Relaxed point defects in MgRh2S4 (Fd-3m)

Each is one defect in a periodic cell, named by the atoms that it adds and removes. Nearby atoms may have rearranged, and its site needn't be the most stable one. Unless it was free, the lattice is the bulk crystal's, which may come from another functional.

Rh in place of one S atom (Mg8Rh17S31, charge +1, atomic moments summing to 2 μB), loosely relaxed in r2SCAN+rVV10:
56
Lattice="0 0 10.0828 0 -10.0828 0 10.0828 0 0" pbc="T T T"
Rh 7.564 -7.555 0.01
S 7.426 -9.93 0.148
S 5.193 -7.719 0.149
S 2.366 -4.901 0.153
S 0.154 -2.663 0.15
Mg 1.132 -8.954 1.125
Mg 6.303 -3.769 1.261
S 5.193 -9.929 2.359
S 7.443 -7.702 2.376
S 0.146 -4.875 2.367
S 2.372 -2.616 2.358
Rh 7.564 -10.069 2.523
Rh 5.042 -7.556 2.522
Rh 2.517 -5.019 2.526
Rh 0.008 -2.506 2.52
Rh 2.66 -7.403 2.675
S 4.876 -5.2 2.669
S 7.717 -2.36 2.673
S 9.914 -0.159 2.694
Mg 8.837 -6.282 3.797
Mg 3.8 -1.247 3.79
S 4.876 -7.409 4.878
S 2.66 -5.19 4.889
S 9.927 -2.361 4.885
S 7.704 -0.147 4.895
Rh 5.037 -5.042 5.036
Rh 7.557 -2.519 5.037
Rh 10.074 -10.081 5.051
Rh 2.517 -7.552 5.06
S 2.366 -9.926 5.178
S 0.146 -7.711 5.204
S 7.405 -4.888 5.19
S 5.192 -2.679 5.193
Mg 6.303 -8.818 6.309
Mg 1.244 -3.768 6.31
S 0.154 -9.928 7.416
S 5.193 -4.885 7.4
S 7.405 -2.678 7.4
S 2.372 -7.72 7.463
Rh 2.526 -0.002 7.549
Rh 0.008 -7.558 7.573
Rh 7.558 -5.042 7.559
Rh 5.044 -2.523 7.555
S 7.717 -7.406 7.718
S 9.927 -5.193 7.717
S 2.678 -2.368 7.711
S 4.896 -0.159 7.706
Mg 3.8 -6.289 8.831
Mg 8.816 -1.272 8.806
S 9.914 -7.385 9.92
S 7.705 -5.183 9.932
S 4.896 -2.372 9.919
S 2.69 -0.171 9.908
Rh 10.074 -5.027 10.08
Rh 2.526 -2.53 10.076
Rh 5.057 -0.007 10.072

Rh in place of one S atom (Mg8Rh17S31, charge +3), loosely relaxed in r2SCAN+rVV10:
56
Lattice="0 0 10.0828 0 -10.0828 0 10.0828 0 0" pbc="T T T"
Rh 7.587 -7.58 0.026
Rh 10.063 -5.041 0.004
Rh 2.526 -2.554 0.001
S 7.417 -9.953 0.123
S 2.352 -4.93 0.137
S 0.149 -2.681 0.139
S 5.205 -7.731 0.165
Mg 1.202 -8.914 1.164
Mg 6.297 -3.778 1.266
S 5.206 -9.914 2.346
S 7.455 -7.69 2.389
S 0.159 -4.866 2.37
S 2.347 -2.593 2.369
Rh 7.588 -10.054 2.496
Rh 5.091 -7.535 2.545
Rh 2.532 -4.988 2.504
Rh 10.075 -2.486 2.502
Rh 2.698 -7.377 2.706
S 4.872 -5.196 2.686
S 7.706 -2.348 2.679
S 9.936 -0.144 2.678
Mg 8.858 -6.262 3.82
Mg 3.816 -1.238 3.768
S 4.875 -7.395 4.885
S 2.655 -5.21 4.871
S 9.914 -2.357 4.87
S 7.699 -0.143 4.877
Rh 10.065 -10.077 5.036
Rh 7.544 -2.515 5.03
S 2.354 -9.945 5.143
Rh 2.536 -7.581 5.095
Rh 5.026 -5.03 5.051
S 0.162 -7.711 5.214
S 7.39 -4.882 5.198
S 5.186 -2.668 5.191
Mg 6.303 -8.813 6.3
Mg 1.23 -3.787 6.293
S 0.15 -9.938 7.396
S 5.186 -4.886 7.411
S 7.378 -2.683 7.394
Rh 2.528 -10.073 7.519
S 2.347 -7.705 7.489
Rh 10.077 -7.576 7.595
Rh 7.544 -5.047 7.565
Rh 5.009 -2.524 7.552
S 7.707 -7.398 7.732
S 9.913 -5.208 7.723
S 2.651 -2.356 7.72
S 4.899 -0.159 7.702
Mg 3.815 -6.304 8.845
Mg 8.819 -1.293 8.784
S 9.935 -7.399 9.936
S 7.696 -5.2 9.937
S 4.897 -2.374 9.917
S 2.68 -0.184 9.89
Rh 5.057 -0.014 10.062

Rh in place of one S atom (Mg8Rh17S31, charge +5), loosely relaxed in r2SCAN+rVV10:
56
Lattice="0 0 10.0828 0 -10.0828 0 10.0828 0 0" pbc="T T T"
Rh 7.534 -7.537 0.035
Rh -0.001 -5.065 0.024
Rh 2.532 -2.563 0.046
Rh 5.004 -0.011 0.046
S 5.149 -7.763 0.15
S 7.39 -9.926 0.164
S 0.154 -2.696 0.162
Rh 3.679 -6.321 1.053
Mg 1.154 -8.916 1.175
Mg 6.372 -3.711 1.227
S 5.196 -9.931 2.406
S 7.464 -7.736 2.377
S 0.116 -4.879 2.384
S 2.335 -2.573 2.366
Rh 7.576 -10.06 2.537
Rh 0.019 -2.495 2.531
S 4.846 -5.135 2.603
Rh 5.193 -7.613 2.703
Rh 2.418 -4.821 2.704
S 7.732 -2.351 2.691
S 9.923 -0.153 2.718
Mg 8.833 -6.277 3.857
Mg 3.837 -1.257 3.868
S 2.63 -5.261 4.92
S 9.903 -2.371 4.893
S 7.71 -0.176 4.9
Rh 2.493 -7.612 5.018
S 4.852 -7.477 4.959
Rh 4.994 -5.136 5.04
Rh 7.545 -2.542 5.038
Rh 10.07 -0.022 5.067
S 2.345 -9.963 5.192
S 0.153 -7.752 5.185
S 7.379 -4.908 5.185
S 5.182 -2.738 5.199
Mg 6.349 -8.907 6.376
Mg 1.191 -3.748 6.354
S 2.295 -7.807 7.322
S 5.247 -4.844 7.343
S 0.125 -9.956 7.426
S 7.396 -2.688 7.395
Rh 10.063 -7.593 7.568
Rh 7.557 -5.052 7.556
Rh 5.033 -2.535 7.566
Rh 2.493 -0.023 7.58
S 7.701 -7.41 7.745
S 9.914 -5.228 7.734
S 2.671 -2.379 7.743
S 4.863 -0.175 7.753
Mg 3.8 -6.327 8.449
Mg 8.789 -1.29 8.825
S 9.892 -7.408 9.926
S 7.714 -5.182 9.924
S 4.896 -2.366 9.924
S 2.657 -0.203 9.938
S 2.338 -4.94 9.972

Rh in place of one S atom (Mg8Rh17S31, charge -1), loosely relaxed in r2SCAN+rVV10:
56
Lattice="0 0 10.0828 0 -10.0828 0 10.0828 0 0" pbc="T T T"
Rh 7.571 -7.559 0.002
S 7.429 -9.933 0.145
S 0.15 -2.66 0.145
S 5.207 -7.721 0.157
S 2.365 -4.888 0.16
Mg 1.218 -8.868 1.21
Mg 6.275 -3.797 1.278
S 2.366 -2.543 2.347
S 5.206 -9.921 2.359
S 7.516 -7.709 2.369
S 0.152 -4.861 2.367
Rh 7.57 -10.077 2.519
Rh 5.077 -7.561 2.52
Rh 2.513 -4.976 2.526
Rh 10.081 -2.5 2.513
Rh 2.655 -7.401 2.677
S 4.852 -5.224 2.655
S 7.7 -2.378 2.667
S 9.92 -0.153 2.682
Mg 8.872 -6.296 3.783
Mg 3.786 -1.211 3.776
S 4.852 -7.423 4.857
S 2.646 -5.214 4.866
S 9.928 -2.37 4.883
S 7.698 -0.146 4.893
Rh 5.022 -5.053 5.022
Rh 7.556 -2.523 5.035
Rh 10.073 0.001 5.045
Rh 2.513 -7.553 5.1
S 2.365 -9.918 5.19
S 0.152 -7.712 5.219
S 7.405 -4.899 5.179
S 5.183 -2.678 5.182
Mg 6.276 -8.801 6.282
Mg 1.262 -3.795 6.283
S 0.15 -9.932 7.418
S 5.182 -4.897 7.398
S 7.405 -2.679 7.401
S 2.369 -7.732 7.534
Rh 5.04 -2.528 7.549
Rh 0.001 -7.563 7.579
Rh 7.555 -5.046 7.556
Rh 2.522 -0.013 7.557
S 7.702 -7.413 7.7
S 9.929 -5.195 7.709
S 2.673 -2.387 7.693
S 4.894 -0.16 7.7
Mg 8.819 -1.267 8.81
Mg 3.787 -6.303 8.868
S 9.921 -7.396 9.925
S 7.697 -5.185 9.932
S 4.894 -2.381 9.918
S 2.679 -0.165 9.913
Rh 10.073 -5.032 10.08
Rh 2.523 -2.52 10.067
Rh 5.051 -0.008 10.073

Rh in place of one S atom (Mg8Rh17S31, charge -3), loosely relaxed in r2SCAN+rVV10:
56
Lattice="0 0 10.0828 0 -10.0828 0 10.0828 0 0" pbc="T T T"
Rh 7.56 -7.576 0.022
Rh 10.007 -5.036 0.015
Rh 2.508 -2.544 0.028
Rh 5.043 -0.068 0.013
S 7.424 -9.959 0.146
S 5.151 -7.827 0.128
S 2.242 -4.934 0.052
S 0.129 -2.658 0.16
Rh 3.401 -6.655 0.961
Mg 6.227 -3.854 1.334
Mg 1.582 -8.511 1.395
S 5.24 -9.98 2.382
S 7.565 -7.728 2.368
S 0.099 -4.842 2.38
S 2.362 -2.564 2.376
Rh 0.003 -2.484 2.524
Rh 7.599 0.001 2.524
Rh 5.121 -7.647 2.598
Rh 2.432 -4.961 2.642
S 10.016 -0.072 2.647
S 4.782 -5.291 2.699
S 7.707 -2.377 2.669
Mg 8.852 -6.293 3.778
Mg 3.796 -1.245 3.775
S 4.83 -7.451 4.891
S 2.634 -5.246 4.933
S 9.938 -2.368 4.896
S 7.707 -0.139 4.903
Rh 2.518 -7.56 5.017
Rh 5.015 -5.073 5.042
Rh 7.556 -2.526 5.038
Rh 10.076 0.001 5.029
S 2.365 -9.959 5.145
S 0.118 -7.713 5.188
S 7.405 -4.91 5.173
S 5.179 -2.683 5.187
Mg 6.267 -8.811 6.313
Mg 1.263 -3.804 6.34
S 2.34 -7.749 7.349
S 0.146 -9.944 7.412
S 5.189 -4.885 7.411
S 7.416 -2.68 7.416
Rh 2.519 -10.081 7.545
Rh 10.08 -7.571 7.575
Rh 7.538 -5.055 7.565
Rh 5.032 -2.54 7.569
S 7.685 -7.424 7.728
S 9.913 -5.206 7.724
S 2.66 -2.383 7.737
S 4.884 -0.163 7.718
Mg 3.726 -6.311 8.615
Mg 8.832 -1.262 8.831
S 4.881 -2.455 9.946
S 9.946 -7.418 9.967
S 7.622 -5.196 9.961
S 2.651 -0.142 9.978

Rh in place of one S atom (Mg8Rh17S31, charge +4, atomic moments summing to 0.8 μB), loosely relaxed in r2SCAN+rVV10:
56
Lattice="0 0 10.0828 0 -10.0828 0 10.0828 0 0" pbc="T T T"
Rh 7.526 -7.539 0.038
Rh 10.067 -5.072 0.023
Rh 2.533 -2.576 0.033
Rh 5.006 -0.035 0.026
S 7.392 -9.927 0.157
S 5.15 -7.811 0.212
S 0.152 -2.699 0.156
Rh 3.62 -6.371 1.014
Mg 1.316 -8.763 1.26
Mg 6.347 -3.733 1.259
S 5.196 -9.969 2.401
S 7.432 -7.724 2.383
S 0.096 -4.878 2.396
S 2.343 -2.616 2.354
Rh 7.578 -10.055 2.526
Rh 0.02 -2.491 2.521
S 4.835 -5.185 2.618
Rh 5.127 -7.635 2.685
Rh 2.404 -4.883 2.713
S 7.738 -2.343 2.682
S 9.952 -0.122 2.684
Mg 3.819 -1.282 3.846
Mg 8.809 -6.287 3.852
S 2.637 -5.261 4.936
S 9.914 -2.361 4.881
S 7.718 -0.164 4.888
Rh 2.511 -7.596 5.01
S 4.866 -7.458 4.964
Rh 7.553 -2.531 5.037
Rh 10.075 -0.013 5.049
Rh 4.986 -5.105 5.065
S 2.355 -9.956 5.168
S 0.158 -7.736 5.177
S 7.377 -4.898 5.191
S 5.187 -2.721 5.198
Mg 6.349 -8.897 6.364
Mg 1.187 -3.747 6.351
S 2.306 -7.8 7.334
S 0.13 -9.952 7.409
S 5.244 -4.849 7.365
S 7.403 -2.679 7.4
Rh 10.071 -7.589 7.566
Rh 7.561 -5.046 7.561
Rh 5.036 -2.532 7.561
Rh 2.498 -0.018 7.558
S 7.703 -7.41 7.747
S 9.915 -5.226 7.736
S 2.669 -2.377 7.733
S 4.866 -0.174 7.739
Mg 3.798 -6.333 8.476
Mg 8.807 -1.276 8.831
S 9.89 -7.423 9.938
S 7.696 -5.183 9.934
S 4.892 -2.392 9.925
S 2.65 -0.193 9.932
S 2.313 -4.925 9.979

Rh in place of one S atom (Mg8Rh17S31, charge -2, atomic moments summing to 0.8 μB), loosely relaxed in r2SCAN+rVV10:
56
Lattice="0 0 10.0828 0 -10.0828 0 10.0828 0 0" pbc="T T T"
Rh 7.555 -7.578 0.026
Rh 10.008 -5.03 0.01
Rh 2.504 -2.538 0.023
Rh 5.052 -0.069 0.016
S 5.15 -7.837 0.148
S 2.24 -4.933 0.077
S 7.43 -9.958 0.15
S 0.128 -2.656 0.159
Rh 3.388 -6.675 0.972
Mg 6.233 -3.845 1.324
Mg 1.562 -8.525 1.37
S 5.246 -9.986 2.388
S 7.535 -7.731 2.376
S 0.099 -4.836 2.38
S 2.354 -2.568 2.375
Rh 0.002 -2.476 2.521
Rh 7.605 0 2.523
Rh 5.112 -7.645 2.606
Rh 2.441 -4.956 2.627
S 4.8 -5.282 2.7
S 7.708 -2.376 2.67
S 10.013 -0.071 2.653
Mg 8.849 -6.289 3.783
Mg 3.797 -1.25 3.784
S 4.833 -7.443 4.901
S 2.636 -5.241 4.911
S 9.934 -2.363 4.89
S 7.713 -0.146 4.896
Rh 10.082 -10.081 5.034
Rh 2.516 -7.552 5.014
Rh 5.015 -5.07 5.046
Rh 7.556 -2.528 5.04
S 2.371 -9.952 5.159
S 0.125 -7.712 5.19
S 7.404 -4.907 5.181
S 5.182 -2.686 5.189
Mg 6.277 -8.821 6.311
Mg 1.253 -3.796 6.32
S 2.343 -7.752 7.347
S 0.145 -9.939 7.411
S 5.191 -4.887 7.412
S 7.407 -2.68 7.414
Rh 2.518 -0.005 7.548
Rh 10.081 -7.568 7.572
Rh 7.54 -5.053 7.565
Rh 5.031 -2.541 7.567
S 7.695 -7.424 7.728
S 9.91 -5.202 7.72
S 2.66 -2.385 7.73
S 4.886 -0.17 7.722
Mg 3.735 -6.32 8.63
Mg 8.829 -1.261 8.825
S 4.876 -2.454 9.941
S 9.933 -7.408 9.963
S 7.625 -5.203 9.951
S 2.666 -0.151 9.967

Rh in place of one Mg atom (Mg7Rh17S32, charge +1, atomic moments summing to 1.7 μB), loosely relaxed in r2SCAN+rVV10:
56
Lattice="0 0 10.0828 0 -10.0828 0 10.0828 0 0" pbc="T T T"
Rh 5.016 -10.065 0.011
Rh 7.582 -7.583 0.017
Rh 0.027 -5.076 0.038
S 7.401 -9.942 0.139
S 5.197 -7.709 0.149
S 0.15 -2.693 0.131
S 2.386 -4.889 0.156
Rh 1.234 -8.819 1.256
Mg 6.296 -3.776 1.259
S 5.193 -9.926 2.368
S 7.395 -7.707 2.375
S 0.153 -4.868 2.387
S 2.376 -2.674 2.357
Rh 7.577 -10.065 2.5
Rh 5.021 -7.57 2.504
Rh 2.507 -5.045 2.52
Rh 0.021 -2.49 2.478
S 2.633 -7.464 2.597
S 9.957 -0.088 2.583
S 4.874 -5.205 2.665
S 7.734 -2.349 2.654
Mg 8.811 -6.293 3.783
Mg 3.798 -1.272 3.783
S 9.954 -2.332 4.849
S 4.871 -7.414 4.869
S 2.662 -5.192 4.887
S 7.73 -0.129 4.871
Rh 0.024 -10.041 5.004
Rh 2.503 -7.56 5.03
Rh 5.043 -5.043 5.037
Rh 7.578 -2.509 5.029
S 2.383 -9.923 5.188
S 0.151 -7.693 5.212
S 7.419 -4.885 5.195
S 5.207 -2.675 5.199
Mg 6.296 -8.816 6.302
Mg 1.241 -3.775 6.303
S 0.152 -9.949 7.384
S 2.381 -7.721 7.399
S 5.208 -4.879 7.406
S 7.41 -2.681 7.4
Rh 2.504 -10.079 7.567
Rh 0.028 -7.603 7.589
Rh 7.579 -5.052 7.571
Rh 5.041 -2.512 7.565
S 7.74 -7.428 7.733
S 9.956 -5.231 7.746
S 2.667 -2.36 7.717
S 4.872 -0.142 7.726
Mg 3.798 -6.293 8.808
Mg 8.812 -1.272 8.808
S 4.871 -2.35 9.935
S 9.96 -7.481 10.002
S 7.732 -5.209 9.951
S 2.614 -0.084 10.004
Rh 2.502 -2.508 10.081

Rh in place of one Mg atom (Mg7Rh17S32, charge +2, atomic moments summing to 0.8 μB), loosely relaxed in r2SCAN+rVV10:
56
Lattice="0 0 10.0828 0 -10.0828 0 10.0828 0 0" pbc="T T T"
Rh 5.03 -10.075 0.003
Rh 7.586 -7.574 0.036
Rh 0.017 -5.058 0.036
Rh 2.515 -2.505 0.007
S 7.41 -9.933 0.145
S 5.205 -7.721 0.132
S 2.375 -4.88 0.142
S 0.161 -2.68 0.134
Rh 1.25 -8.809 1.268
Mg 6.298 -3.774 1.274
S 5.206 -9.946 2.357
S 7.374 -7.696 2.383
S 0.134 -4.849 2.381
S 2.388 -2.683 2.359
Rh 7.587 -10.042 2.504
Rh 4.997 -7.598 2.48
Rh 2.481 -5.062 2.499
Rh 0.04 -2.476 2.48
S 2.594 -7.47 2.608
S 4.854 -5.227 2.647
S 7.749 -2.331 2.649
S 9.99 -0.064 2.611
Mg 8.804 -6.281 3.797
Mg 3.807 -1.282 3.799
S 4.854 -7.43 4.851
S 2.649 -5.206 4.873
S 9.953 -2.331 4.853
S 7.725 -0.13 4.876
Rh 0.016 -10.042 5.02
Rh 2.481 -7.579 5.016
Rh 5.033 -5.056 5.021
Rh 7.577 -2.511 5.023
S 2.375 -9.936 5.199
S 0.134 -7.697 5.229
S 7.409 -4.886 5.194
S 5.208 -2.688 5.194
Mg 6.299 -8.804 6.304
Mg 1.247 -3.774 6.304
S 0.161 -9.944 7.398
S 2.388 -7.72 7.396
S 5.209 -4.885 7.389
S 7.409 -2.688 7.39
Rh 2.515 -10.072 7.573
Rh 0.04 -7.598 7.602
Rh 7.578 -5.056 7.568
Rh 5.043 -2.52 7.559
S 7.749 -7.429 7.747
S 9.954 -5.226 7.747
S 2.672 -2.356 7.723
S 4.883 -0.15 7.72
Mg 3.807 -6.279 8.796
Mg 8.801 -1.282 8.796
S 7.726 -5.202 9.949
S 4.883 -2.358 9.928
S 9.989 -7.467 10.015
S 2.606 -0.069 10.01
